Relaxed crystal structures

MgPd6Ga8 (R-3), relaxed in r2SCAN:
{"group": "R-3", "cell": {"a": 7.409, "c": 15.468}, "sites": [["Mg", "3a", 0, 0, 0], ["Pd", "18f", 0.0003, 0.3401, 0.9485], ["Ga", "6c", 0, 0, 0.3331], ["Ga", "18f", 0.003, 0.3244, 0.1194]]}

FePd3Ga4 (R3), relaxed in r2SCAN:
{"group": "R3", "cell": {"a": 6.947, "c": 8.313}, "sites": [["Fe", "3a", 0, 0, 0.14], ["Pd", "9b", 0.3513, 0.4273, 0.2794], ["Ga", "3a", 0, 0, 0.8425], ["Ga", "9b", 0.2843, 0.8986, 0.04]]}

CoPd7Ga4 (Pm), relaxed in r2SCAN:
{"group": "Pm", "cell": {"a": 5.531, "b": 4.025, "c": 7.74, "beta": 89.27}, "sites": [["Co", "1a", 0.165, 0, 0.068], ["Pd", "1b", 0.3462, 0.5, 0.5681], ["Pd", "1b", 0.8474, 0.5, 0.9352], ["Pd", "1a", 0.6792, 0, 0.4367], ["Pd", "1a", 0.0547, 0, 0.718], ["Pd", "1b", 0.4621, 0.5, 0.2063], ["Pd", "1b", 0.9726, 0.5, 0.2843], ["Pd", "1a", 0.5479, 0, 0.7972], ["Ga", "1a", 0.715, 0, 0.1094], ["Ga", "1b", 0.8094, 0.5, 0.6086], ["Ga", "1b", 0.3001, 0.5, 0.8975], ["Ga", "1a", 0.2187, 0, 0.3914]]}

CoPd4Ga3 (Pbam), relaxed in r2SCAN:
{"group": "Pbam", "cell": {"a": 5.444, "b": 10.292, "c": 4.045}, "sites": [["Co", "2c", 0, 0.5, 0], ["Pd", "4g", 0.1026, 0.2391, 0], ["Pd", "4h", 0.3121, 0.3969, 0.5], ["Ga", "2a", 0, 0, 0], ["Ga", "4h", 0.3468, 0.1404, 0.5]]}

FePdGa3 (P3m1), relaxed in r2SCAN:
{"group": "P3m1", "cell": {"a": 4.179, "c": 5.102}, "sites": [["Fe", "1b", "1/3", "2/3", 0.12], ["Pd", "1c", "2/3", "1/3", 0.8112], ["Ga", "1a", 0, 0, -0.0072], ["Ga", "1b", "1/3", "2/3", 0.6037], ["Ga", "1c", "2/3", "1/3", 0.3189]]}

Co2PdGa3 (P-3m1), relaxed in r2SCAN:
{"group": "P-3m1", "cell": {"a": 4.153, "c": 5.131}, "sites": [["Co", "2d", "1/3", "2/3", 0.1709], ["Pd", "1b", 0, 0, 0.5], ["Ga", "1a", 0, 0, 0], ["Ga", "2d", "1/3", "2/3", 0.6893]]}

CoPd7Ga4 (Pm), relaxed in r2SCAN:
{"group": "Pm", "cell": {"a": 5.416, "b": 4.072, "c": 7.803, "beta": 90.63}, "sites": [["Co", "1a", 0.035, 0, 0.71], ["Pd", "1a", 0.1532, 0, 0.0512], ["Pd", "1b", 0.3159, 0.5, 0.5583], ["Pd", "1b", 0.8257, 0.5, 0.9223], ["Pd", "1a", 0.6599, 0, 0.4243], ["Pd", "1b", 0.4463, 0.5, 0.1988], ["Pd", "1b", 0.9491, 0.5, 0.2792], ["Pd", "1a", 0.537, 0, 0.7753], ["Ga", "1a", 0.6877, 0, 0.0974], ["Ga", "1b", 0.797, 0.5, 0.5972], ["Ga", "1b", 0.2902, 0.5, 0.8809], ["Ga", "1a", 0.1883, 0, 0.3857]]}

CoPd7Ga4 (Pm), relaxed in LDA:
{"group": "Pm", "cell": {"a": 5.324, "b": 3.991, "c": 7.644, "beta": 90.6}, "sites": [["Co", "1a", 0.028, 0, 0.698], ["Pd", "1a", 0.1517, 0, 0.0445], ["Pd", "1b", 0.3239, 0.5, 0.5507], ["Pd", "1b", 0.8222, 0.5, 0.9104], ["Pd", "1a", 0.6588, 0, 0.4162], ["Pd", "1b", 0.447, 0.5, 0.1924], ["Pd", "1b", 0.95, 0.5, 0.2654], ["Pd", "1a", 0.5299, 0, 0.7654], ["Ga", "1a", 0.6833, 0, 0.0855], ["Ga", "1b", 0.8141, 0.5, 0.5872], ["Ga", "1b", 0.2836, 0.5, 0.8708], ["Ga", "1a", 0.179, 0, 0.3871]]}

CoPdGa3 (P3m1), relaxed in r2SCAN:
{"group": "P3m1", "cell": {"a": 4.099, "c": 5.054}, "sites": [["Co", "1b", "1/3", "2/3", 0.12], ["Pd", "1c", "2/3", "1/3", 0.8202], ["Ga", "1a", 0, 0, 0.0255], ["Ga", "1b", "1/3", "2/3", 0.6026], ["Ga", "1c", "2/3", "1/3", 0.3257]]}

CoPdGa2 (Fm-3m), relaxed in r2SCAN:
{"group": "Fm-3m", "cell": {"a": 6.001}, "sites": [["Co", "4a", 0, 0, 0], ["Pd", "4b", 0.5, 0.5, 0.5], ["Ga", "8c", 0.25, 0.25, 0.25]]}

CoPdGa (Pnma), relaxed in r2SCAN:
{"group": "Pnma", "cell": {"a": 5.391, "b": 4.012, "c": 7.493}, "sites": [["Co", "4c", 0.1689, 0.25, 0.0722], ["Pd", "4c", 0.0345, 0.25, 0.7288], ["Ga", "4c", 0.7023, 0.25, 0.0953]]}

CoPd7Ga4 (P21/m), relaxed in r2SCAN:
{"group": "P2_1/m", "cell": {"a": 11.061, "b": 4.027, "c": 7.738, "beta": 89.18}, "sites": [["Co", "2e", 0.0802, 0.25, 0.0712], ["Pd", "2e", 0.5817, 0.25, 0.0627], ["Pd", "2e", 0.3253, 0.25, 0.4408], ["Pd", "2e", 0.8423, 0.25, 0.4277], ["Pd", "2e", 0.0185, 0.25, 0.7367], ["Pd", "2e", 0.5213, 0.25, 0.7002], ["Pd", "2e", 0.2689, 0.25, 0.8019], ["Pd", "2e", 0.7728, 0.25, 0.7885], ["Ga", "2e", 0.3543, 0.25, 0.1152], ["Ga", "2e", 0.8551, 0.25, 0.0957], ["Ga", "2e", 0.0967, 0.25, 0.3957], ["Ga", "2e", 0.6094, 0.25, 0.3859]]}
